Relaxed structures from a DFT study of these cases:
- an inhibitor layer of pentanenitrile (bound by BuCN → C5H8N* + ½ H2) on bare Mo(110)
- a full inhibitor layer of pentanenitrile (bound by BuCN → C5H8N* + ½ H2) on bare Mo(110)

They can include metastable forms and reference structures, such as a clean host or a free molecule. Learned potentials proposed many of the starting structures, and made any amorphous part.

A slab (C25H40Mo88N5, net moment 0.9 μB), relaxed in r2SCAN+rVV10 with the first 44 atoms held:
158
Lattice="12.9631 0 0 -6.1003 11.8623 0 0 0 27.5" pbc="T T F"
Mo 6.482 0 6
Mo 9.15 0.539 6
Mo 11.819 1.078 6
Mo 1.525 1.618 6
Mo 4.194 2.157 6
Mo 6.863 2.696 6
Mo 9.532 3.235 6
Mo -0.762 3.774 6
Mo 1.906 4.314 6
Mo 4.575 4.853 6
Mo 7.244 5.392 6
Mo -3.05 5.931 6
Mo -0.381 6.47 6
Mo 2.288 7.01 6
Mo 4.957 7.549 6
Mo 7.625 8.088 6
Mo -2.669 8.627 6
Mo 0 9.166 6
Mo 2.669 9.706 6
Mo 5.338 10.245 6
Mo -4.957 10.784 6
Mo -2.288 11.323 6
Mo 0 0 8.223
Mo 2.669 0.539 8.223
Mo 5.338 1.078 8.223
Mo 8.007 1.618 8.223
Mo 10.676 2.157 8.223
Mo 0.381 2.696 8.223
Mo 3.05 3.235 8.223
Mo 5.719 3.774 8.223
Mo 8.388 4.314 8.223
Mo -1.906 4.853 8.223
Mo 0.763 5.392 8.223
Mo 3.431 5.931 8.223
Mo 6.1 6.47 8.223
Mo 8.769 7.01 8.223
Mo -1.525 7.549 8.223
Mo 1.144 8.088 8.223
Mo 3.813 8.627 8.223
Mo 6.482 9.166 8.223
Mo -3.813 9.706 8.223
Mo -1.144 10.245 8.223
Mo 1.525 10.784 8.223
Mo 4.194 11.323 8.223
Mo 9.184 0.566 10.448
Mo 1.527 1.613 10.407
Mo 6.888 2.688 10.447
Mo -0.789 3.78 10.425
Mo -0.377 6.488 10.447
Mo 2.281 7.035 10.438
Mo 0 9.179 10.373
Mo 5.336 10.223 10.439
Mo -2.256 11.32 10.446
Mo 6.505 0.012 10.456
Mo 11.831 1.088 10.488
Mo 4.189 2.173 10.515
Mo 9.536 3.223 10.452
Mo 1.896 4.325 10.52
Mo 4.577 4.852 10.462
Mo 7.224 5.386 10.498
Mo 9.896 5.923 10.477
Mo 4.932 7.537 10.456
Mo 7.598 8.066 10.478
Mo -2.668 8.622 10.48
Mo 2.682 9.73 10.462
Mo -4.923 10.783 10.47
Mo -1.862 4.867 12.533
Mo 1.159 8.143 12.55
Mo 1.566 10.817 12.512
Mo 8.057 1.676 12.643
Mo 0.721 5.421 12.611
Mo -1.486 7.591 12.601
Mo 6.515 9.141 12.591
Mo -1.097 10.284 12.577
Mo 6.815 11.761 12.589
Mo 2.739 0.575 12.659
Mo 5.455 1.086 12.7
Mo 10.662 2.117 12.667
Mo 0.277 2.72 12.71
Mo 2.897 3.207 12.729
Mo 5.645 3.709 12.707
Mo 8.4 4.284 12.695
Mo 3.479 6 12.719
Mo 6.139 6.408 12.738
Mo 3.83 8.708 12.709
Mo -3.837 9.623 12.693
Mo 4.24 11.298 12.665
Mo 8.923 7.049 12.754
N 1.045 0.936 13.822
N 1.747 6.583 13.934
N -2.656 10.816 13.869
N 4.02 4.32 13.962
N 7.601 5.963 13.956
C 1.746 2.029 14.237
C 2.594 7.621 14.203
C -1.767 11.803 14.183
C 4.921 5.28 14.274
C 8.632 5.348 14.505
H -1.117 8.395 14.485
H 8.412 1.858 14.718
C 6.148 2.07 14.699
C -0.87 2.896 14.746
H 6.229 3.191 14.699
H -1.68 4.984 14.661
C 4.212 9.946 14.674
H 4.247 11.093 14.66
H 11.041 2.484 14.8
C -3.342 8.015 14.82
H 6.419 9.756 14.832
H -3.656 9.069 14.91
H 2.107 10.167 15.149
C -0.953 4.345 15.204
H 0.02 4.848 15.162
C -1.867 7.979 15.223
C 7.486 1.642 15.311
C 5.495 9.565 15.418
H 4.162 2.375 15.468
H -1.529 6.985 15.517
C 4.58 0.298 15.629
H 7.502 0.578 15.551
C 2.699 8.163 15.615
C 2.991 9.655 15.561
C 5.024 1.749 15.7
C 1.44 2.361 15.687
C 5.194 5.571 15.735
H 5.495 8.515 15.708
H -0.273 1.064 15.769
C -0.076 2.135 15.835
H 7.76 7.554 15.823
H 1.728 3.392 15.904
C 8.987 5.794 15.892
H 5.443 6.628 15.854
C 8.82 7.313 15.935
H 6.101 5.029 16.031
H -0.743 11.488 16.017
H -1.671 8.656 16.067
H 3.678 0.119 16.228
H 7.69 2.208 16.233
H -1.297 4.413 16.248
H 9.988 5.487 16.178
H 3.506 7.658 16.154
H 1.771 7.949 16.16
H 3.097 5.56 16.281
H 5.63 10.162 16.333
H 1.991 1.71 16.378
H 8.301 5.309 16.6
H 3.145 10.043 16.58
H 5.348 2 16.722
H 3.964 4.086 16.671
C 4.038 5.178 16.684
H -0.405 2.467 16.829
H -3.825 7.697 16.915
C 4.28 5.661 18.064
H 3.782 6.562 18.407
H 6.365 5.595 18.616
H 5.537 4.045 18.683
C 5.405 5.116 18.865
H 5.255 5.265 19.936

A slab (C15H24Mo88N3), relaxed in r2SCAN+rVV10 with the first 44 atoms held:
130
Lattice="12.9631 0 0 -6.1003 11.8623 0 0 0 27.5" pbc="T T F"
Mo 6.482 0 6
Mo 9.15 0.539 6
Mo 11.819 1.078 6
Mo 1.525 1.618 6
Mo 4.194 2.157 6
Mo 6.863 2.696 6
Mo 9.532 3.235 6
Mo -0.762 3.774 6
Mo 1.906 4.314 6
Mo 4.575 4.853 6
Mo 7.244 5.392 6
Mo -3.05 5.931 6
Mo -0.381 6.47 6
Mo 2.288 7.01 6
Mo 4.957 7.549 6
Mo 7.625 8.088 6
Mo -2.669 8.627 6
Mo 0 9.166 6
Mo 2.669 9.706 6
Mo 5.338 10.245 6
Mo -4.957 10.784 6
Mo -2.288 11.323 6
Mo 0 0 8.223
Mo 2.669 0.539 8.223
Mo 5.338 1.078 8.223
Mo 8.007 1.618 8.223
Mo 10.676 2.157 8.223
Mo 0.381 2.696 8.223
Mo 3.05 3.235 8.223
Mo 5.719 3.774 8.223
Mo 8.388 4.314 8.223
Mo -1.906 4.853 8.223
Mo 0.763 5.392 8.223
Mo 3.431 5.931 8.223
Mo 6.1 6.47 8.223
Mo 8.769 7.01 8.223
Mo -1.525 7.549 8.223
Mo 1.144 8.088 8.223
Mo 3.813 8.627 8.223
Mo 6.482 9.166 8.223
Mo -3.813 9.706 8.223
Mo -1.144 10.245 8.223
Mo 1.525 10.784 8.223
Mo 4.194 11.323 8.223
Mo 1.549 1.61 10.442
Mo 9.554 3.219 10.442
Mo -0.783 3.774 10.429
Mo 4.94 7.542 10.438
Mo -0.008 9.181 10.413
Mo -4.946 10.787 10.45
Mo -2.262 11.317 10.44
Mo 6.495 0.022 10.457
Mo 9.163 0.561 10.468
Mo 11.831 1.093 10.502
Mo 4.192 2.16 10.476
Mo 6.873 2.703 10.475
Mo 1.896 4.304 10.493
Mo 4.592 4.844 10.472
Mo 7.254 5.392 10.472
Mo 9.906 5.928 10.461
Mo -0.376 6.488 10.452
Mo 2.311 7.009 10.466
Mo 7.613 8.098 10.473
Mo -2.673 8.624 10.46
Mo 2.669 9.717 10.471
Mo 5.321 10.231 10.453
Mo -1.876 4.873 12.538
Mo -1.106 10.284 12.529
Mo 2.701 0.526 12.617
Mo 5.378 1.111 12.608
Mo 8.029 1.628 12.602
Mo 8.383 4.301 12.627
Mo 0.726 5.401 12.621
Mo 6.12 6.499 12.622
Mo -1.522 7.582 12.606
Mo 1.15 8.14 12.592
Mo 6.515 9.176 12.586
Mo -3.757 9.669 12.634
Mo 1.504 10.81 12.572
Mo 6.823 11.793 12.614
Mo 10.649 2.12 12.691
Mo 0.27 2.774 12.709
Mo 3.036 3.218 12.699
Mo 5.653 3.739 12.679
Mo 3.406 5.957 12.656
Mo 8.805 7.033 12.712
Mo 3.841 8.673 12.74
Mo 4.221 11.298 12.678
N 1.113 1 13.816
N 6.804 4.916 13.902
N 1.786 6.547 13.923
C 1.8 2.12 14.208
C 7.715 5.894 14.207
C 2.621 7.59 14.225
H -2.072 4.826 14.637
H -1.153 8.041 14.601
C -3.446 8.121 14.649
H -3.513 9.262 14.646
C -0.922 2.896 14.736
C 4.149 9.914 14.69
H 4.198 11.056 14.69
H 11.067 2.313 14.782
H 6.342 9.781 14.81
C -1.276 4.301 15.221
C -2.058 7.842 15.241
H 2.052 10.111 15.212
H -0.402 4.955 15.281
C 5.438 9.493 15.389
C 1.466 2.52 15.637
C 8.038 6.253 15.639
H -1.983 6.822 15.615
C 2.678 8.108 15.645
H 7.581 8.326 15.555
H 5.466 8.417 15.568
C 2.951 9.606 15.598
C 8.466 7.716 15.71
H -0.178 1.152 15.806
C -0.037 2.234 15.825
H 1.704 3.575 15.792
H 8.839 5.59 15.991
H -1.85 8.525 16.076
H -1.733 4.269 16.223
H 3.473 7.589 16.193
H 1.737 7.884 16.162
H 7.172 6.068 16.287
H 2.055 1.937 16.356
H 5.573 10.001 16.356
H 3.124 9.995 16.612
H 8.843 7.945 16.717
H -0.356 2.583 16.815
